Relaxed structures: Fm-3m LaSb(100) on Fm-3m ZrN(100)

1 cell of LaSb(100) on 2 of ZrN(100), with [01-1] along [001]; the film is strained by −0.9% and −0.9% in the plane and +0.4% along its normal. The learned potential PET-MAD placed the film on the substrate, for up to three pairs of terminations. DFT then relaxed up to 6 Å on each side of the interface, with the rest of the substrate held and the rest of the film rigid, and the same atoms of each slab alone.

The strained slab of Fm-3m LaSb(100) alone (4 La and 4 Sb atoms), relaxed in r2SCAN+rVV10:
8
Lattice="3.2387 3.2387 0 -3.2387 3.2387 0 0 0 23.04" pbc="T T F"
Sb 1.592 1.607 6.576
La 1.592 4.845 6.696
La 1.591 1.602 9.857
Sb 1.591 4.841 9.895
Sb 1.587 1.596 13.136
La 1.593 4.834 13.163
La 1.591 1.6 16.294
Sb 1.591 4.839 16.466
